Relaxed point defects in GeSnO4 (I41md)

Each is one defect in a periodic cell, named by the atoms that it adds and removes. Nearby atoms may have rearranged, and its site needn't be the most stable one. Unless it was free, the lattice is the bulk crystal's, which may come from another functional.

One O vacancy (Ge16O63Sn16), relaxed in HSE06:
95
Lattice="6.5026 -6.5026 6.0514 6.5026 6.5026 6.0514 -6.5026 6.5026 6.0514" pbc="T T T"
O 1.211 0.058 1.38
O 0 2.034 2.943
Sn 0 0.027 3.04
Ge 3.258 3.251 3.079
O 3.237 -1.257 3.155
O 3.228 1.266 3.151
O 4.473 -3.262 4.481
O 4.491 3.234 4.474
O -2.017 3.259 4.472
O 2.017 3.259 4.472
Ge 3.255 0.006 4.585
Sn 0 3.239 4.589
O 1.257 0.002 4.663
O 3.254 -1.228 5.977
O 3.238 1.235 5.984
O -3.275 5.263 5.986
O 3.275 5.263 5.986
Ge 0 0.007 6.096
Ge 6.503 0.021 6.106
Sn -3.244 3.245 6.089
Sn 3.244 3.245 6.089
Ge 6.503 6.228 6.072
Ge 0 6.497 6.114
O 6.503 -1.878 6.17
O 0 1.981 6.204
O 6.503 1.969 6.199
O 6.503 4.421 6.173
O 0 4.496 6.21
O 5.292 6.56 7.431
O 1.235 -0.014 7.494
O 5.26 0.025 7.518
O 7.745 0.025 7.518
O -1.236 6.475 7.499
O 1.236 6.475 7.499
Ge 6.503 -3.164 7.614
Sn 3.249 -0.002 7.601
Ge 6.503 3.2 7.64
Sn -3.253 6.507 7.594
Sn 3.253 6.507 7.594
O 4.497 -3.239 7.695
O -1.996 3.246 7.712
Ge 0 3.243 7.651
O 1.996 3.246 7.712
O 4.52 3.237 7.701
O 6.503 -2.005 9.027
O 0 1.993 9.024
O 6.503 2.015 9.035
O 6.503 4.501 8.976
O 0 8.475 8.972
Sn 6.503 0.004 9.121
Ge 3.253 3.247 9.129
Ge 9.752 3.247 9.129
O 0 4.435 9.075
Sn 0 6.445 9.117
Ge 3.245 9.754 9.13
O 3.236 -1.263 9.223
O 9.769 -1.263 9.223
O 3.247 1.253 9.226
O 9.758 1.253 9.226
O 3.266 5.245 9.207
O 3.275 7.768 9.203
O 2.029 3.24 10.532
O 4.498 3.26 10.516
O 8.508 3.26 10.516
O 2.012 9.736 10.526
Ge 3.276 -0.003 10.644
Ge 9.729 -0.003 10.644
Sn 6.503 3.281 10.627
Ge 3.248 6.509 10.636
Sn 0 9.655 10.586
O 1.244 0.005 10.749
O 5.244 -0.017 10.737
O 7.761 -0.017 10.737
Sn 0 3.167 10.722
O -1.274 6.547 10.714
O 1.274 6.547 10.714
O 5.246 6.505 10.715
O 3.267 1.236 12.032
O 9.738 1.236 12.032
O 3.248 5.274 12.029
O 3.265 7.738 12.036
Sn 3.274 3.259 12.135
Sn 9.731 3.259 12.135
O 6.503 1.986 12.23
O 6.503 4.517 12.243
O 5.267 6.489 13.545
Ge 6.503 3.241 13.657
O 2.006 3.264 13.746
Sn 3.253 6.501 13.652
O 4.527 3.251 13.752
O 8.478 3.251 13.752
O 1.982 9.74 13.752
O 6.503 4.464 15.077
Sn 6.503 6.486 15.156
O 5.258 6.508 16.801
